Relaxed surfaces of CaAg9Al2 (I41/amd)

Miller indices refer to the conventional cell with roughly a = 11.3 Å, c = 7.2 Å. A slab's termination, or an adsorbate's site, needn't be the most stable one. Unless it was free, the lattice is the bulk crystal's, which may come from another functional.

A (411) slab (90 Ag, 20 Al and 10 Ca atoms), relaxed in r2SCAN with the first 45 atoms held:
120
Lattice="13.3428 0 0 -1.0698 13.2451 0 0 0 27.7082" pbc="T T F"
Ag 3.336 1.182 11.645
Ag 10.5 2.661 11.955
Al 9.019 4.92 11.962
Ag 7.538 7.178 11.969
Al 1.813 11.542 11.962
Al 8.484 11.542 11.962
Ag 1.36 8.657 12.279
Ag 3.985 10.036 12.515
Ag 11.49 0.105 12.583
Ag 6.396 4.783 12.587
Ag 8.524 0.592 12.945
Ag 5.961 1.803 12.899
Ca 0.453 2.886 12.914
Ag 3.749 3.869 12.855
Ag 10.184 7.183 12.922
Al -0.535 6.623 13.231
Ag 2.089 6.062 13.541
Ca 11.82 10.36 13.549
Ag 3.749 12.654 13.517
Ag 8.524 9.376 13.608
Ag 6.312 11.442 13.563
Ag 8.288 3.209 13.947
Ag 5.878 8.462 13.875
Ag 0.783 13.14 13.88
Ag 10.914 4.589 14.183
Al 3.789 1.703 14.5
Al 10.46 1.703 14.5
Ag 4.735 6.067 14.493
Al 3.254 8.326 14.5
Ag 1.773 10.584 14.508
Ag 8.937 12.063 14.818
Ag 12.633 0.197 15.054
Ag 5.725 3.511 15.121
Ag 0.63 8.189 15.126
Ag 0.196 5.209 15.438
Ag 11.327 7.275 15.393
Ag 2.759 3.998 15.484
Ca 8.031 6.292 15.452
Ag 4.419 10.589 15.46
Al 7.043 10.029 15.77
Ca 7.125 0.521 16.087
Ag 1.617 1.603 16.102
Ag 12.396 2.814 16.056
Ag 9.666 9.469 16.079
Ag 2.759 12.782 16.146
Ag 3.157 8.617 7.753
Ag 0.946 10.375 7.799
Ag 4.073 12.328 8.004
Ag 6.852 12.693 7.97
Ag 5.369 7.045 8.287
Ca 11.087 9.317 8.265
Al 9.708 12.68 8.313
Ag -0.979 12.44 8.393
Ag 4.845 4.342 8.455
Ag 5.555 9.932 8.61
Ag 3.934 1.662 8.728
Ag 6.67 1.82 8.669
Ag 2.591 6.07 8.664
Ag 12.389 6.28 8.822
Ca 10.028 3.535 8.941
Ag 8.215 10.713 9.212
Al 0.973 8.144 9.265
Al 7.531 8.071 9.311
Ag 1.659 12.571 9.403
Al 1.358 1.55 9.499
Ag -0.073 3.723 9.652
Ag 9.721 6.623 9.703
Ag 7.156 5.325 9.787
Ag 12.053 1.249 9.894
Ag 3.024 10.19 9.951
Ag 9.32 0.547 10.17
Ag 2.651 3.775 10.274
Ag -0.02 10.401 10.422
Ag 10.739 11.514 10.533
Al 5.22 3.094 10.665
Ca 5.205 12.675 10.73
Ag 7.807 2.747 11.003
Ag 1.009 6.014 10.992
Ag 12.131 8.029 11.03
Ag 9.513 9.114 11.029
Ca 4.264 6.989 11.184
Ag 11.591 5.143 11.34
Ag 6.49 9.677 11.292
Ag -0.388 13.055 11.432
Ag 0.103 11.872 16.334
Ag 9.471 3.308 16.415
Ag 2.587 6.629 16.492
Ag 5.172 8.023 16.674
Ag 12.303 9.485 16.927
Al 10.825 11.745 17.023
Ag 10.498 0.75 17.106
Al 4.707 5.129 17.06
Al 11.359 5.153 17.052
Ag 4.225 2.166 17.339
Ag 6.906 3.676 17.571
Ag 0.045 6.993 17.607
Ag 8.232 11.558 17.659
Ca 2.259 9.675 17.885
Ag 7.785 8.566 17.976
Ag 5.454 10.704 18.001
Ag 13.143 0.813 18.137
Ag 10.366 7.467 18.077
Al 2.31 0.116 18.333
Ca 1.382 4.021 18.381
Ag 9.161 5.024 18.631
Ag 11.444 3.072 18.73
Ag 6.558 6.224 18.689
Ag 3.768 12.839 18.707
Ag 8.743 2.075 18.854
Ag -0.552 11.357 19.043
Ag 3.685 6.667 19.066
Ag 10.158 10.06 19.115
Al 6.105 1.826 19.283
Al 5.404 8.538 19.419
Ag 6.483 12.905 19.363
Ag 4.714 4.06 19.461
Al 12.419 8.686 19.526
Ag 11.989 5.728 19.626
Ag 1.188 7.187 20.06
Ag 7.349 10.295 20.075

A (112) slab (72 Ag, 16 Al and 8 Ca atoms), relaxed in r2SCAN with the first 36 atoms held:
96
Lattice="8.6873 0 0 0 15.8301 0 0 0 27.31" pbc="T T F"
Ag 3.66 0.583 11.331
Ag 8.004 15.247 11.331
Al 0.738 3.958 11.448
Al 5.082 11.873 11.448
Ag 6.503 7.332 11.566
Ag 2.159 8.498 11.566
Ag 1.072 1.344 12.125
Ag 3.317 3.375 12.09
Ag 7.66 12.455 12.09
Ag 5.415 14.487 12.125
Ag 5.072 5.301 12.884
Ag 0.728 10.529 12.884
Ca 6.515 1.979 13.08
Ag 2.172 5.936 13.08
Al 0 7.915 13.08
Al 4.344 7.915 13.08
Ag 6.515 9.894 13.08
Ca 2.172 13.851 13.08
Ag 7.959 5.301 13.275
Ag 3.615 10.529 13.275
Ag 3.272 1.344 14.035
Ag 7.616 14.487 14.035
Ag 1.027 3.375 14.069
Ag 5.371 12.455 14.069
Ag 6.528 7.332 14.593
Ag 2.184 8.498 14.593
Al 3.606 3.958 14.711
Al 7.949 11.873 14.711
Ag 0.684 0.583 14.829
Ag 5.027 15.247 14.829
Ag 6.185 4.54 15.352
Ag 3.939 6.571 15.387
Ag 8.283 9.259 15.387
Ag 1.841 11.29 15.352
Ag 7.94 2.614 16.146
Ag 3.596 13.216 16.146
Ag 6.211 1.536 7.63
Ag 3.974 3.373 7.607
Ag 8.318 12.457 7.607
Ag 1.868 14.294 7.63
Al 6.43 4.097 8.198
Ag 0.987 7.222 8.221
Ag 5.33 8.608 8.221
Al 2.087 11.733 8.198
Ag 3.633 0.551 8.333
Ag 7.977 15.279 8.333
Ag 0.336 4.528 8.742
Ag 4.68 11.302 8.742
Ag 6.992 6.578 8.81
Ag 2.648 9.252 8.81
Ag 2.165 2.633 9.595
Ag 6.509 13.197 9.595
Al 5.828 0.014 9.814
Ag 8.002 1.994 9.849
Ag 3.658 13.836 9.849
Al 1.484 15.816 9.814
Ca 3.714 5.955 9.9
Ca 8.057 9.875 9.9
Ag 5.077 2.634 10.082
Ag 0.734 13.196 10.082
Ag 6.854 4.544 10.821
Ag 0.426 6.528 10.803
Ag 4.769 9.303 10.803
Ag 2.51 11.286 10.821
Ag 5.076 1.963 16.268
Ca 0.731 5.87 16.322
Ca 5.074 9.96 16.322
Ag 0.732 13.867 16.268
Al 2.891 0.012 16.379
Al 7.234 15.818 16.379
Ag 2.119 2.636 16.533
Ag 6.462 13.194 16.533
Ag 6.176 6.597 17.227
Ag 1.832 9.233 17.227
Ag 3.979 4.504 17.332
Ag 8.322 11.327 17.332
Ag 0.747 0.59 17.917
Ag 5.091 15.24 17.917
Al 6.496 3.917 18.133
Ag 3.576 7.314 18.096
Ag 7.92 8.517 18.096
Al 2.152 11.913 18.133
Ag 6.843 1.391 18.651
Ag 0.336 3.294 18.709
Ag 4.679 12.536 18.709
Ag 2.5 14.439 18.651
Ca 3.605 1.977 19.176
Ca 7.949 13.853 19.176
Ag 2.147 5.235 19.325
Ag 8.026 5.925 19.294
Ag 3.682 9.905 19.294
Ag 6.491 10.595 19.325
Al 1.387 7.765 19.47
Al 5.73 8.065 19.47
Ag 5.072 5.488 19.71
Ag 0.729 10.343 19.71

A (301) slab (72 Ag, 16 Al and 8 Ca atoms), relaxed in r2SCAN with the first 37 atoms held:
96
Lattice="11.1936 0 0 5.5968 12.1123 0 0 0 27.6169" pbc="T T F"
Ag 12.63 10.406 11.292
Ag 15.354 10.406 11.292
Al 8.395 11.818 11.421
Ag 7.033 1.117 11.55
Ag 9.757 1.117 11.55
Ca 8.395 6.555 11.834
Ag 1.436 1.966 11.992
Ag 4.161 1.966 11.992
Ag 6.135 3.969 12.023
Ag 10.656 3.969 12.023
Ag 13.992 8.143 12.662
Ag 6.135 11.578 12.916
Ag 10.656 11.578 12.916
Al 8.395 2.881 13.075
Al 5.597 8.937 13.075
Al 11.194 8.937 13.075
Ag 5.059 6.295 13.235
Ag 11.732 6.295 13.235
Ag 8.395 9.731 13.489
Ag 6.135 1.793 14.128
Ag 10.656 1.793 14.128
Ag 4.161 3.795 14.159
Ag 12.63 3.795 14.159
Ca 13.992 11.318 14.316
Ag 7.033 4.644 14.601
Ag 9.757 4.644 14.601
Al 2.798 6.056 14.73
Ag 7.033 7.468 14.859
Ag 9.757 7.468 14.859
Ca 2.798 0.794 15.143
Ag 4.161 8.317 15.301
Ag 12.63 8.317 15.301
Ag 6.135 10.32 15.332
Ag 10.656 10.32 15.332
Ag 8.395 2.382 15.971
Ag 5.059 5.817 16.225
Ag 11.732 5.817 16.225
Ag 5.058 1.297 7.542
Ag 11.732 1.297 7.542
Ag 7.012 3.318 7.641
Ag 9.778 3.318 7.641
Ag 4.159 3.991 8.021
Ag 12.632 3.991 8.021
Ca 8.395 10.703 8.17
Al 8.395 5.519 8.265
Ag 4.18 6.83 8.28
Ag 12.61 6.83 8.28
Ag 7.022 7.727 8.713
Ag 9.768 7.727 8.713
Ag 5.079 9.742 8.651
Ag 11.711 9.742 8.651
Ca 8.395 0.286 8.769
Ag 2.798 1.733 9.355
Al 13.992 8.745 9.548
Ag 6.104 5.263 9.608
Ag 10.686 5.263 9.608
Al 5.615 2.586 9.765
Al 11.176 2.586 9.765
Ag 6.105 12.045 9.892
Ag 10.685 12.045 9.892
Ag 8.395 3.463 10.298
Ag 4.996 7.591 10.81
Ag 11.795 7.591 10.81
Ag 7.023 9.553 10.878
Ag 9.767 9.553 10.878
Ca 2.798 4.972 10.97
Al 5.558 3.194 16.448
Al 11.232 3.194 16.448
Al 8.395 9.313 16.386
Ag 6.054 0.572 16.566
Ag 10.737 0.572 16.566
Ag 2.798 3.944 16.715
Ag 6.151 8.144 17.426
Ag 10.639 8.144 17.426
Ag 12.627 10.17 17.355
Ag 15.357 10.17 17.355
Ca 8.395 5.54 17.525
Al 8.395 0.357 17.957
Ag 7.026 11.029 18.005
Ag 9.764 11.029 18.005
Ca 13.992 7.137 18.344
Ag 1.404 1.771 18.411
Ag 4.193 1.771 18.411
Ag 7.007 2.56 18.601
Ag 9.784 2.56 18.601
Ag 5.104 4.617 18.725
Ag 11.686 4.617 18.725
Ag 8.395 8.676 19.162
Al 2.798 3.81 19.457
Ag 11.861 12.069 19.533
Ag 16.123 12.069 19.533
Al 5.478 9.456 19.665
Al 11.312 9.456 19.665
Ag 6.144 6.903 19.834
Ag 10.647 6.903 19.834
Ag 13.992 10.123 19.842
